Relaxed surfaces of Zn2AsI (Pmmn)

Miller indices refer to the conventional cell with roughly a = 4.2 Å, b = 4.2 Å, c = 12.1 Å. A slab's termination, or an adsorbate's site, needn't be the most stable one. Unless it was free, the lattice is the bulk crystal's, which may come from another functional.

A (001) slab (2 As, 2 I and 4 Zn atoms), relaxed in r2SCAN+rVV10 with the first 4 atoms held:
8
Lattice="4.0842 0 0 0 4.1613 0 0 0 23.3446" pbc="T T F"
As 0 2.081 10.16
Zn 0 0 11.416
Zn 2.042 2.081 11.928
As 2.042 0 13.185
I 2.042 0 7.142
Zn 2.042 2.081 8.749
Zn 0 0 14.596
I 0 2.081 16.203
